Relaxed structures: P63/mmc Zr(10-11) on I4/mmm Gd2BiO2(101)

6 cells of Zr(10-11) on 4 of Gd2BiO2(101), with [01-1-1] along [1-1-1]; the film is strained by +0.6% and −4.6% in the plane and +2.0% along its normal. The learned potential PET-MAD placed the film on the substrate, for up to three pairs of terminations. DFT then relaxed up to 6 Å on each side of the interface, with the rest of the substrate held and the rest of the film rigid, and the same atoms of each slab alone.

The interface (Bi16Gd32O32Zr60), relaxed in r2SCAN+rVV10:
140
Lattice="1.941 7.029 0 -13.5873 7.029 0 0 0 40.32" pbc="T T F"
O -0.004 0.632 7.21
O -9.709 7.662 7.21
O -5.827 7.662 7.21
O -1.945 7.662 7.21
Gd -1.945 1.556 7.659
Gd -11.65 8.585 7.659
Gd -7.768 8.585 7.659
Gd -3.886 8.585 7.659
Gd -9.708 6.052 8.834
Gd -5.826 6.052 8.834
Gd -1.944 6.052 8.834
Gd -11.649 13.081 8.834
O -11.65 7.066 9.107
O -7.768 7.066 9.107
O -3.886 7.066 9.107
O -0.004 7.066 9.107
Bi -3.898 3.372 9.719
Bi -0.016 3.372 9.719
Bi -9.721 10.401 9.719
Bi -5.839 10.401 9.719
O -9.707 6.543 10.947
O -5.825 6.543 10.947
O -1.943 6.543 10.947
O -11.648 13.572 10.947
Gd -11.649 7.593 11.349
Gd -7.767 7.593 11.349
Gd -3.885 7.593 11.349
Gd -0.003 7.592 11.349
Gd -5.823 4.843 12.459
Gd -1.941 4.843 12.459
Gd -11.646 11.872 12.459
Gd -7.764 11.872 12.459
O -7.764 5.927 12.771
O -3.882 5.927 12.771
O 0 5.927 12.771
O -9.705 12.956 12.771
Bi -3.882 2.144 13.704
Bi 0 2.144 13.704
Bi -9.705 9.173 13.704
Bi -5.823 9.173 13.704
O -9.705 5.391 14.636
O -5.823 5.391 14.636
O -1.941 5.391 14.636
O -11.646 12.419 14.636
Gd -11.646 6.474 14.948
Gd -7.764 6.474 14.948
Gd -3.882 6.474 14.948
Gd 0 6.474 14.948
Gd -1.947 3.727 16.145
Gd -5.816 3.716 16.161
Gd -11.641 10.766 16.181
Gd -7.766 10.751 16.151
O -7.758 4.809 16.497
O -3.891 4.826 16.528
O 0.006 4.822 16.5
O -9.708 11.851 16.541
Bi -1.964 8.068 17.331
Bi 0.095 1.013 17.417
Bi -5.882 8.018 17.439
Bi -9.812 8.075 17.376
O -5.811 4.196 18.427
O -1.939 4.219 18.359
O -7.752 11.237 18.371
O -11.651 11.263 18.456
Gd -7.73 5.293 18.662
Gd -3.863 5.271 18.737
Gd 0.003 5.331 18.661
Gd -9.679 12.284 18.759
Gd -1.889 2.434 19.686
Gd -7.689 9.495 19.739
Gd -11.704 9.633 19.942
Gd -3.93 9.567 19.882
O -3.857 3.493 20.365
O -0.124 3.71 20.372
O -9.668 10.522 20.414
O -5.896 10.719 20.421
Bi -9.465 6.957 20.64
Bi -1.665 6.991 20.764
Bi -5.518 6.941 21.152
Bi -13.359 7.012 21.156
Zr -0.725 4.236 22.298
Zr -3.712 3.418 22.442
Zr -6.403 11.263 22.405
Zr -9.468 10.379 22.524
Zr -7.894 7.827 23.003
Zr -10.779 6.333 23.097
Zr -0.032 7.97 23.216
Zr -2.965 6.488 23.275
Zr -4.655 8.966 23.346
Zr -12.473 9.014 23.384
Zr -11.678 12.157 23.397
Zr -5.806 5.343 23.616
Zr -7.308 9.522 25.22
Zr -10.157 8.36 25.303
Zr -0.557 5.814 25.36
Zr -3.478 4.52 25.481
Zr -1.026 2.758 25.573
Zr -13.247 7.06 25.55
Zr -2.097 8.493 25.59
Zr -6.553 3.497 25.744
Zr -8.015 6.278 25.663
Zr -4.965 7.334 25.802
Zr -8.875 12.11 25.858
Zr -11.684 10.901 25.977
Zr -5.616 5.278 27.94
Zr -2.704 6.449 27.94
Zr 0.207 7.621 27.94
Zr -12.409 8.793 27.94
Zr -9.498 9.964 27.94
Zr -6.586 11.136 27.94
Zr -3.055 3.381 28.291
Zr -0.144 4.553 28.291
Zr -9.849 6.896 28.291
Zr -6.937 8.067 28.291
Zr -4.026 9.239 28.291
Zr -10.819 12.753 28.291
Zr -0.789 2.378 30.426
Zr -7.582 5.893 30.426
Zr -4.671 7.064 30.426
Zr -1.759 8.236 30.426
Zr -11.464 10.579 30.426
Zr -8.553 11.75 30.426
Zr -5.15 3.949 30.865
Zr -2.239 5.12 30.865
Zr 0.673 6.292 30.865
Zr -11.944 7.463 30.865
Zr -9.033 8.635 30.865
Zr -6.121 9.806 30.865
Zr -2.796 2.865 32.849
Zr 0.115 4.037 32.849
Zr -9.59 6.38 32.849
Zr -6.678 7.551 32.849
Zr -3.767 8.723 32.849
Zr -10.561 12.237 32.849
Zr -0.422 0.977 33.168
Zr -7.216 4.491 33.168
Zr -4.304 5.663 33.168
Zr -1.393 6.834 33.168
Zr -11.098 9.177 33.168
Zr -8.186 10.349 33.168

The strained slab of P63/mmc Zr(10-11) alone (Zr60), relaxed in r2SCAN+rVV10:
60
Lattice="1.941 7.029 0 -13.5873 7.029 0 0 0 24" pbc="T T F"
Zr -4.673 2.857 6.934
Zr -1.762 4.03 6.932
Zr 1.151 5.2 6.934
Zr -11.467 6.373 6.932
Zr -8.555 7.543 6.934
Zr -5.644 8.716 6.932
Zr -6.054 5.676 7.256
Zr -3.142 6.849 7.258
Zr -0.231 8.019 7.256
Zr -12.847 9.191 7.258
Zr -9.936 10.362 7.256
Zr -7.024 11.534 7.258
Zr -3.716 4.586 9.294
Zr -0.805 5.757 9.294
Zr -10.51 8.1 9.294
Zr -7.598 9.272 9.294
Zr -4.686 10.443 9.294
Zr -11.48 13.958 9.294
Zr -1.169 2.689 9.673
Zr -7.962 6.203 9.674
Zr -5.051 7.375 9.673
Zr -2.139 8.546 9.674
Zr -11.844 10.889 9.674
Zr -8.933 12.061 9.673
Zr -5.733 5.234 11.828
Zr -2.822 6.406 11.828
Zr 0.09 7.577 11.828
Zr -12.527 8.749 11.828
Zr -9.615 9.92 11.828
Zr -6.704 11.092 11.828
Zr -3.173 3.338 12.178
Zr -0.261 4.509 12.178
Zr -9.966 6.852 12.178
Zr -7.055 8.024 12.178
Zr -4.143 9.195 12.178
Zr -10.937 12.709 12.178
Zr -0.906 2.334 14.314
Zr -7.7 5.849 14.314
Zr -4.788 7.02 14.314
Zr -1.877 8.192 14.314
Zr -11.582 10.535 14.314
Zr -8.67 11.706 14.314
Zr -5.268 3.905 14.753
Zr -2.356 5.077 14.753
Zr 0.555 6.248 14.753
Zr -12.062 7.42 14.753
Zr -9.15 8.591 14.753
Zr -6.239 9.763 14.753
Zr -2.914 2.822 16.736
Zr -0.002 3.993 16.736
Zr -9.708 6.336 16.736
Zr -6.796 7.508 16.736
Zr -3.884 8.679 16.736
Zr -10.678 12.194 16.736
Zr -0.54 0.933 17.056
Zr -7.333 4.447 17.056
Zr -4.422 5.619 17.056
Zr -1.51 6.79 17.056
Zr -11.215 9.133 17.056
Zr -8.304 10.305 17.056

The interface (Bi16Gd32O32Zr60), relaxed in r2SCAN+rVV10:
140
Lattice="1.941 7.029 0 -13.5873 7.029 0 0 0 40.32" pbc="T T F"
O -11.646 6.394 7.311
O -7.764 6.394 7.311
O -3.882 6.394 7.311
O 0 6.394 7.311
Gd -9.704 5.443 7.376
Gd -5.821 5.443 7.376
Gd -1.939 5.443 7.376
Gd -11.645 12.472 7.376
Bi -3.887 2.952 8.661
Bi -0.005 2.952 8.661
Bi -9.71 9.981 8.661
Bi -5.828 9.981 8.661
O -9.706 6.301 9.281
O -5.824 6.301 9.281
O -1.942 6.301 9.281
O -11.647 13.33 9.281
Gd -11.649 7.349 9.435
Gd -7.767 7.349 9.435
Gd -3.884 7.349 9.435
Gd -0.002 7.349 9.435
Gd -5.824 4.796 10.938
Gd -1.942 4.796 10.938
Gd -11.647 11.825 10.938
Gd -7.765 11.825 10.938
O -7.765 5.925 11.145
O -3.883 5.925 11.145
O -0.001 5.925 11.145
O -9.706 12.954 11.145
Bi -3.882 2.144 12.081
Bi 0 2.144 12.081
Bi -9.705 9.173 12.081
Bi -5.823 9.173 12.081
O -9.705 5.391 13.013
O -5.823 5.391 13.013
O -1.941 5.391 13.013
O -11.646 12.419 13.013
Gd -11.646 6.474 13.325
Gd -7.764 6.474 13.325
Gd -3.882 6.474 13.325
Gd 0 6.474 13.325
Gd -5.823 3.771 14.568
Gd -1.941 3.771 14.568
Gd -11.646 10.8 14.568
Gd -7.764 10.8 14.568
O -7.764 4.854 14.879
O -3.882 4.854 14.879
O 0 4.854 14.879
O -9.705 11.883 14.879
Bi -5.891 8.151 15.672
Bi 0.115 1.045 15.835
Bi -9.781 8.103 15.829
Bi -1.911 8.109 15.755
O -1.943 4.354 16.729
O -5.799 4.348 16.754
O -11.667 11.343 16.817
O -7.758 11.361 16.766
Gd -0.004 5.418 17.039
Gd -7.747 5.471 16.984
Gd -3.883 5.475 16.984
Gd -9.701 12.406 17.068
Gd -1.987 2.543 18.049
Gd -7.683 9.655 18.247
Gd -3.871 9.743 18.347
Gd -11.697 9.669 18.374
O -3.8 3.748 18.539
O -5.797 10.855 18.526
O -0.122 3.665 18.585
O -9.696 10.671 18.59
Bi -5.751 7.223 19.641
Bi 1.686 7.087 20.044
Bi -1.647 7.272 20.033
Bi -10.249 7.073 20.069
Gd -7.796 4.808 20.49
Gd -3.943 4.772 20.463
O -7.556 10.199 20.497
O -5.814 3.51 20.569
Gd -0.157 4.415 20.626
O -11.743 10.334 20.685
Gd -9.603 11.16 20.715
O -2.125 3.54 21.291
Zr -7.024 9.214 22.24
Zr -1.529 1.786 22.468
Zr -5.9 3.187 22.652
Zr -12.359 6.863 22.815
Zr -11.95 9.895 22.783
Zr -2.457 7.4 23.019
Zr -9.572 7.85 23.017
Zr -2.677 4.507 23.224
Zr -5.459 6.247 23.2
Zr 0.373 5.762 23.325
Zr -8.239 4.994 23.59
Zr -9.247 10.996 23.743
Zr -4.638 8.436 25.248
Zr -3.671 2.535 25.281
Zr -0.783 3.648 25.328
Zr -7.586 7.279 25.4
Zr -11.586 11.931 25.513
Zr -10.515 6.125 25.551
Zr -13.21 7.955 25.597
Zr -6.15 4.417 25.738
Zr -7.185 10.21 25.73
Zr -0.572 6.817 25.786
Zr -10.319 9.143 25.776
Zr -3.373 5.613 25.884
Zr -1.735 1.913 27.89
Zr -8.528 5.428 27.89
Zr -5.617 6.599 27.89
Zr -2.705 7.771 27.89
Zr -12.41 10.114 27.89
Zr -9.499 11.285 27.89
Zr -4.295 3.81 28.241
Zr -1.384 4.981 28.241
Zr 1.528 6.153 28.241
Zr -11.089 7.324 28.241
Zr -8.177 8.496 28.241
Zr -5.266 9.668 28.241
Zr 0.232 1.299 30.376
Zr -6.562 4.813 30.376
Zr -3.65 5.985 30.376
Zr -0.739 7.156 30.376
Zr -10.444 9.499 30.376
Zr -7.532 10.671 30.376
Zr -2.2 3.242 30.815
Zr 0.712 4.414 30.815
Zr -8.994 6.757 30.815
Zr -6.082 7.928 30.815
Zr -3.17 9.1 30.815
Zr -9.964 12.614 30.815
Zr -4.554 4.326 32.799
Zr -1.642 5.497 32.799
Zr 1.269 6.669 32.799
Zr -11.348 7.84 32.799
Zr -8.436 9.012 32.799
Zr -5.525 10.183 32.799
Zr -0.135 2.7 33.119
Zr -6.928 6.214 33.119
Zr -4.017 7.386 33.119
Zr -1.105 8.557 33.119
Zr -10.81 10.9 33.119
Zr -7.899 12.072 33.119

The interface (Bi16Gd32O32Zr60), relaxed in r2SCAN+rVV10:
140
Lattice="1.941 7.029 0 -13.5873 7.029 0 0 0 38.4" pbc="T T F"
Bi -3.888 3.99 6.547
Bi -0.006 3.99 6.547
Bi -9.711 11.019 6.547
Bi -5.829 11.019 6.547
O -0.004 0.404 6.69
O -9.709 7.433 6.69
O -5.827 7.434 6.69
O -1.945 7.434 6.69
Gd -1.947 1.353 6.966
Gd -11.653 8.382 6.966
Gd -7.77 8.382 6.966
Gd -3.888 8.382 6.966
Gd -9.709 5.974 8.314
Gd -5.827 5.974 8.314
Gd -1.945 5.974 8.314
Gd -11.65 13.003 8.314
O -11.65 7.033 8.647
O -7.768 7.033 8.647
O -3.885 7.033 8.647
O -0.003 7.033 8.647
Bi -3.878 3.176 9.542
Bi 0.004 3.176 9.542
Bi -9.701 10.205 9.542
Bi -5.819 10.205 9.542
O -9.707 6.472 10.498
O -5.825 6.472 10.498
O -1.943 6.472 10.498
O -11.648 13.501 10.498
Gd -11.65 7.528 10.821
Gd -7.768 7.528 10.821
Gd -3.886 7.528 10.821
Gd -0.004 7.528 10.821
Gd -5.823 4.843 12.019
Gd -1.941 4.843 12.019
Gd -11.646 11.872 12.019
Gd -7.764 11.872 12.019
O -7.764 5.927 12.33
O -3.882 5.927 12.33
O 0 5.927 12.33
O -9.705 12.956 12.33
Bi -3.882 2.144 13.263
Bi 0 2.144 13.263
Bi -9.705 9.173 13.263
Bi -5.823 9.173 13.263
O -9.705 5.391 14.196
O -5.823 5.391 14.196
O -1.941 5.391 14.196
O -11.646 12.419 14.196
Gd -11.646 6.474 14.507
Gd -7.764 6.474 14.507
Gd -3.882 6.474 14.507
Gd 0 6.474 14.507
Gd -5.838 3.732 15.68
Gd -1.936 3.723 15.722
Gd -11.655 10.753 15.706
Gd -7.767 10.76 15.698
O -7.775 4.81 16.074
O -3.868 4.779 16.121
O -0.01 4.796 16.107
O -9.721 11.825 16.101
Bi -9.657 7.916 17.021
Bi -5.915 7.896 17.003
Bi -2.018 7.855 17.031
Bi -0.004 0.848 17.173
O -5.892 4.239 17.935
O -11.696 11.192 18.021
O -7.738 11.276 17.959
O -1.888 4.155 18.114
Gd -3.897 5.238 18.305
Gd -7.778 5.339 18.251
Gd 0.007 5.336 18.267
Gd -9.711 12.296 18.288
Gd -3.988 9.353 19.025
Gd -11.444 9.298 19.124
Gd -2.18 2.216 19.181
Gd -7.727 9.445 19.206
O -4.052 3.395 19.67
O -9.656 10.521 19.776
O -5.878 10.566 20.059
O 0.334 4.586 20.634
Zr -4.271 3.416 21.706
Zr 1.516 5.985 21.683
Zr -1.437 4.73 21.78
Zr -8.498 4.91 21.822
Zr -9.637 10.868 21.808
Zr -11.057 7.032 21.946
Zr -5.393 9.297 21.887
Zr -5.502 6.249 22.06
Zr -2.769 7.501 22.142
Zr -8.217 7.932 22.133
Zr -12.639 9.832 22.173
Zr -1.835 1.638 22.382
Zr -6.376 4.054 24.187
Zr -3.401 5.253 24.248
Zr -0.448 6.367 24.235
Zr -7.348 9.926 24.232
Zr -13.051 7.564 24.312
Zr -10.219 8.787 24.262
Zr -11.469 11.544 24.522
Zr -10.481 5.646 24.572
Zr -4.767 8.014 24.631
Zr -3.823 2.185 24.673
Zr -0.852 3.357 24.659
Zr -7.618 6.804 24.705
Zr -1.527 1.167 26.76
Zr -8.32 4.682 26.76
Zr -5.409 5.853 26.76
Zr -2.497 7.025 26.76
Zr -12.202 9.368 26.76
Zr -9.291 10.539 26.76
Zr -2.848 3.957 27.111
Zr 0.063 5.128 27.111
Zr -9.642 7.471 27.111
Zr -6.73 8.643 27.111
Zr -3.819 9.814 27.111
Zr -10.612 13.329 27.111
Zr -0.581 2.954 29.246
Zr -7.375 6.468 29.246
Zr -4.464 7.639 29.246
Zr -1.552 8.811 29.246
Zr -11.257 11.154 29.246
Zr -8.346 12.325 29.246
Zr -4.943 4.524 29.685
Zr -2.032 5.696 29.685
Zr 0.88 6.867 29.685
Zr -11.737 8.039 29.685
Zr -8.825 9.21 29.685
Zr -5.914 10.382 29.685
Zr -2.589 3.441 31.669
Zr 0.322 4.612 31.669
Zr -9.383 6.955 31.669
Zr -6.471 8.127 31.669
Zr -3.56 9.298 31.669
Zr -10.353 12.813 31.669
Zr -0.215 1.552 31.988
Zr -7.009 5.067 31.988
Zr -4.097 6.238 31.988
Zr -1.185 7.41 31.988
Zr -10.891 9.753 31.988
Zr -7.979 10.924 31.988
